Relaxed crystal structures

LiTaSe2 (P-6m2), relaxed in r2SCAN:
{"group": "P-6m2", "cell": {"a": 3.499, "c": 14.797}, "sites": [["Ta", "1a", 0, 0, 0], ["Ta", "1b", 0, 0, 0.5], ["Se", "2h", "1/3", "2/3", 0.1134], ["Se", "2i", "2/3", "1/3", 0.389], ["Li", "2i", "2/3", "1/3", 0.2265]]}

LiHfSe2 (P63/mmc), relaxed in r2SCAN:
{"group": "P6_3/mmc", "cell": {"a": 3.662, "c": 13.603}, "sites": [["Hf", "2b", 0, 0, 0.25], ["Li", "2a", 0, 0, 0], ["Se", "4f", "1/3", "2/3", 0.1249]]}

LiHfSe2 (R-3m), relaxed in r2SCAN:
{"group": "R-3m", "cell": {"a": 3.722, "c": 39.671}, "sites": [["Hf", "3a", 0, 0, 0], ["Hf", "3b", 0, 0, 0.5], ["Se", "6c", 0, 0, 0.3746], ["Se", "6c", 0, 0, 0.7921], ["Li", "6c", 0, 0, 0.0835]]}

LiHfSe2 (P3m1), relaxed in r2SCAN:
{"group": "P3m1", "cell": {"a": 3.773, "c": 6.997}, "sites": [["Hf", "1a", 0, 0, 0], ["Se", "1b", "1/3", "2/3", 0.2369], ["Se", "1c", "2/3", "1/3", 0.7777], ["Li", "1c", "2/3", "1/3", 0.4204]]}

LiHfSe2 (P3m1), relaxed in r2SCAN:
{"group": "P3m1", "cell": {"a": 3.724, "c": 33.555}, "sites": [["Hf", "1a", 0, 0, 0], ["Hf", "1a", 0, 0, 0.1975], ["Hf", "1a", 0, 0, 0.3949], ["Hf", "1a", 0, 0, 0.5922], ["Hf", "1a", 0, 0, 0.7891], ["Se", "1b", "1/3", "2/3", 0.049], ["Se", "1b", "1/3", "2/3", 0.2463], ["Se", "1b", "1/3", "2/3", 0.4437], ["Se", "1b", "1/3", "2/3", 0.6411], ["Se", "1b", "1/3", "2/3", 0.8389], ["Se", "1c", "2/3", "1/3", 0.1487], ["Se", "1c", "2/3", "1/3", 0.3461], ["Se", "1c", "2/3", "1/3", 0.5434], ["Se", "1c", "2/3", "1/3", 0.7408], ["Se", "1c", "2/3", "1/3", 0.9527], ["Li", "1a", 0, 0, 0.0989], ["Li", "1a", 0, 0, 0.2963], ["Li", "1a", 0, 0, 0.4936], ["Li", "1a", 0, 0, 0.6908], ["Li", "1c", "2/3", "1/3", 0.8783]]}
